Relaxed surfaces of Tb5Sb7Fe12 (P4/mmm)

Miller indices refer to the conventional cell with roughly a = 4.3 Å, c = 26.8 Å. A slab's termination, or an adsorbate's site, needn't be the most stable one. Unless it was free, the lattice is the bulk crystal's, which may come from another functional.

A (001) slab (12 Fe, 7 Sb and 5 Tb atoms, net moment 32.8 μB), relaxed in r2SCAN with the first 14 atoms held:
24
Lattice="4.2732 0 0 0 4.2732 0 0 0 39.4728" pbc="T T F"
Fe 2.137 0 11.912
Fe 0 2.137 11.912
Fe 0 0 13.271
Fe 2.137 2.137 13.258
Fe 2.137 0 14.593
Fe 0 2.137 14.593
Fe 2.137 2.137 16.004
Sb 0 0 16.135
Sb 2.137 2.137 18.96
Tb 0 0 19.237
Tb 2.137 2.137 22.216
Sb 0 0 22.277
Tb 0 0 25.371
Sb 2.137 2.137 25.371
Sb 0 0 7.611
Fe 2.137 2.137 7.981
Fe 2.137 0 9.236
Fe 0 2.137 9.236
Fe 0 0 10.555
Fe 2.137 2.137 10.579
Sb 0 0 28.471
Tb 2.137 2.137 28.521
Tb 0 0 31.493
Sb 2.137 2.137 31.747
